Relaxed surfaces of Y2CoRu3Si4 (P-4m2)

Miller indices refer to the conventional cell with roughly a = 4.1 Å, c = 9.5 Å. A slab's termination, or an adsorbate's site, needn't be the most stable one. Unless it was free, the lattice is the bulk crystal's, which may come from another functional.

A (001) slab (2 Co, 6 Ru, 8 Si and 4 Y atoms), relaxed in r2SCAN with the first 10 atoms held:
20
Lattice="4.0808 0 0 0 4.0808 0 0 0 33.3283" pbc="T T F"
Y 2.04 0 12.501
Si 0 2.04 13.762
Co 0 0 14.898
Ru 2.04 2.04 14.898
Si 2.04 0 16.034
Y 0 2.04 17.295
Si 2.04 0 18.555
Ru 0 0 19.72
Ru 2.04 2.04 19.72
Si 0 2.04 20.885
Y 0 2.04 7.957
Si 2.04 0 8.8
Ru 0 0 10.042
Ru 2.04 2.04 10.05
Si 0 2.04 11.231
Y 2.04 0 22.184
Si 0 2.04 23.414
Co 0 0 24.476
Ru 2.04 2.04 24.522
Si 2.04 0 25.53

A (001) slab (4 Co, 12 Ru, 16 Si and 8 Y atoms), relaxed in r2SCAN with the first 22 atoms held:
40
Lattice="5.7712 0 0 0 5.7712 0 0 0 34.5891" pbc="T T F"
Y 4.328 1.443 12.501
Y 1.443 4.328 12.501
Si 1.443 1.443 13.762
Si 4.328 4.328 13.762
Co 0 0 14.898
Ru 2.886 0 14.898
Ru 0 2.886 14.898
Co 2.886 2.886 14.898
Si 4.328 1.443 16.034
Si 1.443 4.328 16.034
Y 1.443 1.443 17.295
Y 4.328 4.328 17.295
Si 4.328 1.443 18.555
Si 1.443 4.328 18.555
Ru 0 0 19.72
Ru 2.886 0 19.72
Ru 0 2.886 19.72
Ru 2.886 2.886 19.72
Si 1.443 1.443 20.885
Si 4.328 4.328 20.885
Y 4.328 1.443 22.146
Y 1.443 4.328 22.146
Y 4.328 4.328 8.079
Si 4.328 1.443 8.916
Si 1.443 4.328 8.916
Ru 0.03 0.03 10.073
Ru 2.857 0.029 10.079
Ru 0.029 2.857 10.079
Ru 2.856 2.856 10.073
Si 4.328 4.328 11.203
Si 1.443 1.443 11.3
Si 1.443 1.443 23.418
Si 4.328 4.328 23.357
Co 2.902 2.902 24.536
Co 5.755 5.755 24.536
Ru 5.746 2.911 24.559
Ru 2.911 5.746 24.559
Si 4.328 1.443 25.674
Si 1.443 4.328 25.674
Y 1.443 1.443 26.505

A (103) slab (5 Co, 15 Ru, 20 Si and 10 Y atoms), relaxed in r2SCAN with the first 14 atoms held:
50
Lattice="4.0808 0 0 0 15.5851 0 0 0 26.664" pbc="T T F"
Ru 2.04 1.381 11.438
Co 0 9.174 11.438
Ru 2.04 7.571 12.701
Ru 0 15.364 12.701
Si 0 13.04 13.048
Si 2.04 5.265 13.071
Y 0 2.882 13.343
Y 2.04 10.657 13.321
Si 2.04 0.499 13.616
Si 0 8.274 13.593
Co 0 5.968 13.963
Ru 2.04 13.761 13.963
Ru 2.04 4.366 15.226
Ru 0 12.158 15.226
Ru 0 6.326 7.656
Ru 2.04 13.946 7.786
Si 0 4.006 7.984
Si 2.04 11.705 8.116
Y 2.04 1.504 8.488
Si 2.04 7.028 8.497
Y 0 9.271 8.502
Si 0 14.684 8.576
Ru 2.04 4.68 8.872
Co 0 12.356 8.966
Ru 0 2.985 10.091
Ru 2.04 10.764 10.209
Si 0 0.647 10.54
Si 2.04 8.451 10.564
Y 0 6.115 10.704
Y 2.04 13.87 10.749
Si 2.04 3.715 11.042
Si 0 11.478 11.114
Si 2.04 2.066 15.569
Si 0 9.824 15.624
Y 0 15.26 15.916
Y 2.04 7.445 15.961
Si 0 5.089 16.097
Si 2.04 12.89 16.133
Co 0 2.79 16.432
Ru 2.04 10.552 16.563
Ru 2.04 1.187 17.72
Ru 0 8.863 17.797
Y 2.04 4.244 18.204
Si 0 6.512 18.163
Y 0 12.069 18.177
Si 2.04 14.417 18.181
Si 0 1.872 18.528
Co 0 15.178 18.647
Si 2.04 9.543 18.679
Ru 2.04 7.216 19.001
